Relaxed point defects in Al4MgAs4Te (Cmc21)

Each is one defect in a periodic cell, named by the atoms that it adds and removes. Nearby atoms may have rearranged, and its site needn't be the most stable one. Unless it was free, the lattice is the bulk crystal's, which may come from another functional.

Si in place of one As atom (Al192As191Mg48SiTe48, charge +1), loosely relaxed in r2SCAN+rVV10:
480
Lattice="0 13.9686 0 0 6.9843 -13.2609 -63.2509 0 0" pbc="T T T"
Al -50.413 16.304 -13.259
Al -46.458 16.305 -13.259
Al -58.267 9.445 -13.206
Al -4.988 9.445 -13.206
Al -48.429 12.825 -13.228
Al -36.61 12.94 -13.206
Al -26.636 12.937 -13.207
Al -58.269 16.431 -13.205
Al -4.988 16.429 -13.207
Al -36.606 19.924 -13.206
Al -26.636 19.921 -13.207
As -56.39 5.821 -10.793
As -52.416 5.823 -10.79
As -48.434 5.824 -10.789
As -44.456 5.828 -10.79
As -40.492 5.822 -10.789
As -36.525 5.776 -10.785
As -26.722 5.775 -10.787
As -22.757 5.822 -10.792
As -18.787 5.828 -10.793
As -14.815 5.829 -10.793
As -10.84 5.827 -10.792
As -6.861 5.825 -10.796
As -58.348 9.264 -10.785
As -54.382 9.314 -10.789
As -50.42 9.305 -10.789
As -46.436 9.308 -10.789
As -42.469 9.322 -10.789
As -38.487 9.315 -10.794
As -24.763 9.317 -10.796
As -20.783 9.319 -10.792
As -16.808 9.321 -10.793
As -12.836 9.32 -10.793
As -8.867 9.315 -10.792
As -4.903 9.267 -10.787
As -56.376 12.807 -10.792
As -52.374 12.804 -10.786
Si -48.433 12.833 -10.806
As -44.496 12.808 -10.787
As -40.504 12.809 -10.789
As -36.535 12.761 -10.785
As -26.722 12.759 -10.787
As -22.757 12.807 -10.792
As -18.787 12.813 -10.793
As -14.815 12.813 -10.793
As -10.84 12.811 -10.792
As -6.861 12.809 -10.796
As -58.347 16.249 -10.784
As -54.377 16.29 -10.788
As -50.408 16.318 -10.786
As -46.447 16.321 -10.786
As -42.473 16.298 -10.788
As -38.489 16.302 -10.793
As -24.763 16.301 -10.796
As -20.783 16.304 -10.792
As -16.808 16.305 -10.793
As -12.836 16.305 -10.793
As -8.867 16.299 -10.792
As -4.903 16.252 -10.787
Te -0.002 8.895 -10.594
Te -34.23 8.994 -10.646
Te -29.017 8.993 -10.647
Te -31.625 12.387 -10.594
Te -60.639 12.483 -10.647
Te -2.607 12.485 -10.646
Te -0.002 15.878 -10.593
Te -34.231 15.976 -10.646
Te -29.017 15.977 -10.647
Te -31.623 19.372 -10.594
Te -60.646 19.467 -10.646
Te -2.607 19.469 -10.646
Mg -60.585 8.211 -10.092
Mg -2.673 8.21 -10.091
Mg -34.296 11.706 -10.094
Mg -28.953 11.703 -10.092
Mg -60.584 15.195 -10.091
Mg -2.673 15.194 -10.091
Mg -34.29 18.688 -10.091
Mg -28.952 18.687 -10.091
Al -48.429 8.132 -9.951
Mg -31.62 8.089 -9.994
Al -22.771 8.139 -9.951
Al -18.795 8.143 -9.952
Al -14.822 8.144 -9.952
Al -10.851 8.143 -9.951
Al -6.881 8.133 -9.951
Al -24.743 11.626 -9.951
Al -20.773 11.635 -9.952
Al -16.802 11.636 -9.952
Al -12.828 11.635 -9.951
Al -8.853 11.631 -9.951
Mg -0.002 11.581 -9.996
Mg -31.62 15.073 -9.994
Al -22.771 15.123 -9.951
Al -18.795 15.128 -9.952
Al -14.822 15.128 -9.952
Al -10.851 15.127 -9.951
Al -6.881 15.118 -9.951
Al -24.743 18.61 -9.951
Al -20.773 18.619 -9.952
Al -16.802 18.62 -9.952
Al -12.828 18.62 -9.951
Al -8.853 18.615 -9.951
Mg -0.004 18.563 -9.994
Al -36.608 8.02 -9.889
Al -26.636 8.019 -9.891
Al -56.371 8.13 -9.946
Al -52.405 8.132 -9.944
Al -44.45 8.135 -9.944
Al -40.479 8.139 -9.945
Al -58.259 11.508 -9.89
Al -4.988 11.511 -9.891
Al -54.38 11.627 -9.944
Al -50.364 11.613 -9.928
Al -46.501 11.615 -9.927
Al -42.493 11.634 -9.944
Al -38.511 11.623 -9.947
Al -36.611 15.007 -9.889
Al -26.636 15.003 -9.892
Al -56.367 15.116 -9.946
Al -52.381 15.122 -9.949
Al -48.426 15.095 -9.942
Al -44.472 15.126 -9.949
Al -40.481 15.125 -9.945
Al -58.267 18.495 -9.889
Al -4.988 18.495 -9.891
Al -54.399 18.608 -9.946
Al -50.425 18.622 -9.947
Al -46.444 18.624 -9.947
Al -42.475 18.615 -9.947
Al -38.503 18.613 -9.948
As -20.784 4.65 -7.477
As -16.808 4.648 -7.478
As -12.836 4.648 -7.477
As -58.354 4.707 -7.469
As -54.387 4.656 -7.472
As -50.415 4.651 -7.473
As -46.441 4.652 -7.473
As -42.465 4.653 -7.473
As -38.483 4.658 -7.477
As -24.764 4.654 -7.481
As -8.866 4.655 -7.476
As -4.901 4.704 -7.472
As -56.391 8.147 -7.476
As -52.411 8.144 -7.473
As -48.434 8.141 -7.475
As -44.461 8.145 -7.473
As -22.758 8.147 -7.476
As -18.788 8.14 -7.477
As -14.816 8.14 -7.478
As -10.84 8.142 -7.477
As -6.86 8.146 -7.481
As -40.491 8.151 -7.471
As -36.523 8.2 -7.469
As -26.723 8.196 -7.472
As -54.382 11.642 -7.472
As -50.417 11.628 -7.459
As -46.439 11.629 -7.459
As -42.47 11.639 -7.473
As -38.487 11.642 -7.477
As -24.764 11.638 -7.481
As -20.784 11.634 -7.477
As -16.808 11.632 -7.478
As -12.836 11.633 -7.477
As -8.866 11.639 -7.476
As -58.35 11.691 -7.47
As -4.902 11.688 -7.472
As -56.392 15.134 -7.476
As -52.406 15.13 -7.473
As -48.434 15.139 -7.462
As -44.467 15.13 -7.474
As -40.491 15.137 -7.471
As -22.758 15.132 -7.476
As -18.788 15.125 -7.477
As -14.816 15.124 -7.478
As -10.84 15.126 -7.477
As -6.86 15.13 -7.481
As -36.523 15.185 -7.47
As -26.723 15.18 -7.472
Te -34.229 4.98 -7.33
Te -29.018 4.977 -7.33
Te -0.002 5.074 -7.281
Te -60.647 8.472 -7.33
Te -2.608 8.469 -7.33
Te -31.623 8.566 -7.281
Te -34.23 11.965 -7.332
Te -29.017 11.962 -7.331
Te -0.002 12.059 -7.283
Te -60.647 15.457 -7.329
Te -2.607 15.454 -7.33
Te -31.623 15.551 -7.281
Mg -60.588 5.761 -6.775
Mg -2.671 5.76 -6.776
Mg -34.288 9.254 -6.777
Mg -28.953 9.253 -6.777
Mg -60.586 12.746 -6.778
Mg -2.671 12.744 -6.777
Mg -34.288 16.238 -6.776
Mg -28.953 16.237 -6.777
Mg -31.62 5.882 -6.675
Mg -0.005 9.375 -6.677
Mg -31.62 12.867 -6.677
Mg -0.005 16.359 -6.675
Al -56.374 5.837 -6.632
Al -52.4 5.827 -6.633
Al -48.429 5.826 -6.632
Al -44.455 5.828 -6.633
Al -40.477 5.832 -6.631
Al -22.771 5.83 -6.636
Al -18.795 5.824 -6.636
Al -14.822 5.823 -6.636
Al -10.851 5.825 -6.636
Al -6.88 5.836 -6.636
Al -36.606 5.955 -6.574
Al -26.636 5.952 -6.576
Al -54.397 9.325 -6.629
Al -50.421 9.317 -6.623
Al -46.45 9.318 -6.623
Al -42.478 9.322 -6.629
Al -38.502 9.331 -6.633
Al -24.744 9.328 -6.636
Al -20.773 9.317 -6.636
Al -16.802 9.316 -6.636
Al -12.829 9.316 -6.636
Al -8.853 9.322 -6.636
Al -58.268 9.446 -6.574
Al -4.988 9.444 -6.576
Al -56.373 12.825 -6.633
Al -52.399 12.818 -6.625
Al -48.43 12.823 -6.628
Al -44.457 12.819 -6.625
Al -40.479 12.82 -6.632
Al -22.771 12.814 -6.636
Al -18.795 12.808 -6.636
Al -14.822 12.808 -6.636
Al -10.851 12.809 -6.636
Al -6.88 12.82 -6.636
Al -36.608 12.94 -6.576
Al -26.636 12.937 -6.576
Al -54.396 16.307 -6.632
Al -50.418 16.306 -6.626
Al -46.452 16.306 -6.625
Al -42.479 16.305 -6.632
Al -38.501 16.317 -6.633
Al -24.744 16.313 -6.636
Al -20.773 16.302 -6.636
Al -16.802 16.3 -6.636
Al -12.829 16.3 -6.636
Al -8.853 16.306 -6.636
Al -58.269 16.431 -6.573
Al -4.988 16.429 -6.576
As -58.353 2.283 -4.153
As -54.386 2.331 -4.157
As -50.417 2.335 -4.156
As -46.44 2.337 -4.155
As -42.465 2.337 -4.157
As -38.482 2.334 -4.162
As -24.763 2.332 -4.165
As -20.783 2.335 -4.162
As -16.808 2.337 -4.162
As -12.836 2.336 -4.162
As -8.867 2.33 -4.161
As -4.903 2.283 -4.156
As -56.392 5.824 -4.161
As -52.413 5.829 -4.161
As -48.435 5.83 -4.161
As -44.46 5.832 -4.161
As -40.491 5.824 -4.156
As -36.523 5.777 -4.153
As -26.722 5.775 -4.156
As -22.757 5.823 -4.161
As -18.787 5.828 -4.162
As -14.815 5.829 -4.162
As -10.84 5.827 -4.162
As -6.861 5.824 -4.165
As -58.353 9.267 -4.154
As -54.385 9.315 -4.155
As -50.417 9.32 -4.155
As -46.44 9.321 -4.155
As -42.466 9.321 -4.156
As -38.482 9.318 -4.162
As -24.763 9.317 -4.165
As -20.783 9.319 -4.162
As -16.808 9.321 -4.162
As -12.836 9.32 -4.162
As -8.867 9.315 -4.161
As -4.903 9.267 -4.156
As -56.392 12.809 -4.162
As -52.412 12.814 -4.153
As -48.435 12.814 -4.155
As -44.462 12.816 -4.153
As -40.491 12.809 -4.158
As -36.523 12.761 -4.155
As -26.722 12.759 -4.157
As -22.757 12.807 -4.161
As -18.787 12.813 -4.162
As -14.815 12.813 -4.162
As -10.84 12.811 -4.162
As -6.861 12.809 -4.165
Te -31.622 5.404 -3.963
Te -60.648 5.501 -4.014
Te -2.607 5.501 -4.016
Te -0.004 8.896 -3.964
Te -34.227 8.995 -4.016
Te -29.017 8.993 -4.016
Te -31.622 12.388 -3.964
Te -60.648 12.486 -4.017
Te -2.607 12.485 -4.017
Te -0.004 15.88 -3.963
Te -34.227 15.98 -4.015
Te -29.017 15.978 -4.016
Mg -34.289 4.721 -3.46
Mg -28.951 4.718 -3.46
Mg -60.587 8.212 -3.461
Mg -2.673 8.21 -3.461
Mg -34.289 11.706 -3.461
Mg -28.951 11.703 -3.461
Mg -60.587 15.196 -3.461
Mg -2.673 15.194 -3.461
Mg -0.005 4.596 -3.361
Mg -31.619 8.089 -3.364
Mg -0.005 11.581 -3.364
Mg -31.619 15.073 -3.364
Al -58.269 4.528 -3.258
Al -4.988 4.527 -3.261
Al -54.399 4.647 -3.316
Al -50.425 4.65 -3.323
Al -38.502 4.644 -3.319
Al -24.743 4.641 -3.321
Al -8.853 4.646 -3.32
Al -46.446 4.651 -3.324
Al -42.477 4.654 -3.317
Al -20.773 4.651 -3.321
Al -16.802 4.652 -3.322
Al -12.828 4.651 -3.321
Al -36.605 8.022 -3.26
Al -26.635 8.019 -3.261
Al -56.375 8.134 -3.319
Al -52.402 8.141 -3.313
Al -48.429 8.147 -3.32
Al -44.454 8.143 -3.313
Al -40.475 8.141 -3.318
Al -22.771 8.139 -3.321
Al -18.795 8.144 -3.321
Al -14.822 8.144 -3.321
Al -10.851 8.143 -3.321
Al -6.881 8.133 -3.321
Al -58.269 11.512 -3.26
Al -4.988 11.511 -3.261
Al -54.4 11.631 -3.316
Al -50.422 11.636 -3.314
Al -46.449 11.637 -3.314
Al -42.475 11.637 -3.316
Al -38.502 11.628 -3.32
Al -24.743 11.626 -3.321
Al -20.773 11.635 -3.321
Al -16.802 11.636 -3.321
Al -12.828 11.635 -3.321
Al -8.853 11.631 -3.32
Al -36.606 15.006 -3.26
Al -26.635 15.003 -3.261
Al -56.374 15.119 -3.319
Al -52.402 15.13 -3.313
Al -48.429 15.13 -3.315
Al -44.454 15.132 -3.313
Al -40.476 15.126 -3.318
Al -22.771 15.123 -3.321
Al -18.795 15.128 -3.321
Al -14.822 15.128 -3.321
Al -10.851 15.127 -3.321
Al -6.881 15.118 -3.321
As -6.86 1.161 -0.85
As -50.408 4.651 -0.859
As -46.449 4.652 -0.859
As -24.764 4.654 -0.85
As -48.434 8.146 -0.861
As -6.86 8.146 -0.85
As -24.764 11.638 -0.85
As -56.391 1.164 -0.848
As -52.409 1.162 -0.84
As -48.435 1.161 -0.841
As -44.464 1.162 -0.84
As -40.492 1.168 -0.842
As -36.523 1.216 -0.84
As -26.723 1.212 -0.842
As -22.758 1.163 -0.846
As -18.788 1.156 -0.847
As -14.816 1.155 -0.847
As -10.84 1.158 -0.846
As -20.784 4.65 -0.847
As -16.808 4.648 -0.847
As -12.836 4.648 -0.847
As -58.35 4.706 -0.837
As -54.38 4.66 -0.839
As -42.473 4.657 -0.84
As -38.487 4.658 -0.847
As -8.866 4.655 -0.845
As -4.901 4.704 -0.841
As -56.392 8.149 -0.848
As -52.407 8.145 -0.84
As -44.466 8.146 -0.84
As -22.758 8.147 -0.846
As -18.788 8.141 -0.847
As -14.816 8.14 -0.847
As -10.84 8.142 -0.846
As -40.49 8.153 -0.842
As -36.523 8.2 -0.839
As -26.723 8.196 -0.842
As -54.387 11.641 -0.841
As -50.415 11.636 -0.841
As -46.441 11.637 -0.841
As -42.465 11.638 -0.842
As -38.483 11.643 -0.849
As -20.784 11.634 -0.847
As -16.808 11.632 -0.847
As -12.836 11.632 -0.847
As -8.866 11.639 -0.845
As -58.354 11.691 -0.84
As -4.902 11.688 -0.842
Te -60.647 1.488 -0.699
Te -2.608 1.485 -0.7
Te -31.622 1.582 -0.65
Te -34.231 4.98 -0.697
Te -29.018 4.977 -0.699
Te -60.648 8.472 -0.698
Te -2.607 8.469 -0.7
Te -31.622 8.566 -0.65
Te -34.228 11.965 -0.7
Te -29.017 11.962 -0.7
Te -0.003 12.059 -0.651
Te -0.002 5.073 -0.647
Mg -34.288 2.269 -0.147
Mg -28.953 2.268 -0.146
Mg -60.586 5.761 -0.147
Mg -2.671 5.76 -0.146
Mg -34.288 9.254 -0.147
Mg -28.953 9.252 -0.146
Mg -60.589 12.745 -0.147
Mg -2.672 12.744 -0.146
Al -54.397 2.341 -0.003
Al -50.42 2.344 -0.001
Al -46.451 2.345 -0.001
Al -42.479 2.339 -0.003
Al -38.503 2.347 -0.005
Al -24.744 2.344 -0.006
Al -20.773 2.333 -0.006
Al -16.802 2.331 -0.006
Al -12.829 2.332 -0.006
Al -8.853 2.338 -0.005
Mg -0.005 2.389 -0.045
Al -56.369 5.84 -0.004
Al -52.384 5.827 0
Al -44.472 5.829 0
Al -40.482 5.836 -0.004
Al -22.771 5.83 -0.006
Al -18.795 5.824 -0.006
Al -14.822 5.823 -0.006
Al -10.851 5.825 -0.006
Al -6.88 5.836 -0.006
Mg -31.62 5.883 -0.045
Al -54.397 9.323 -0.002
Al -42.479 9.32 -0.002
Al -38.502 9.333 -0.004
Al -24.744 9.328 -0.006
Al -20.773 9.317 -0.006
Al -16.802 9.316 -0.006
Al -12.829 9.316 -0.006
Al -8.853 9.322 -0.005
Mg -0.005 9.375 -0.045
Al -56.374 12.821 -0.004
Al -52.401 12.812 -0.002
Al -48.429 12.813 -0.002
Al -44.455 12.814 -0.002
Al -40.477 12.818 -0.003
Al -22.771 12.814 -0.006
Al -18.795 12.808 -0.006
Al -14.822 12.808 -0.006
Al -10.851 12.809 -0.006
Al -6.88 12.82 -0.006
Mg -31.619 12.867 -0.045
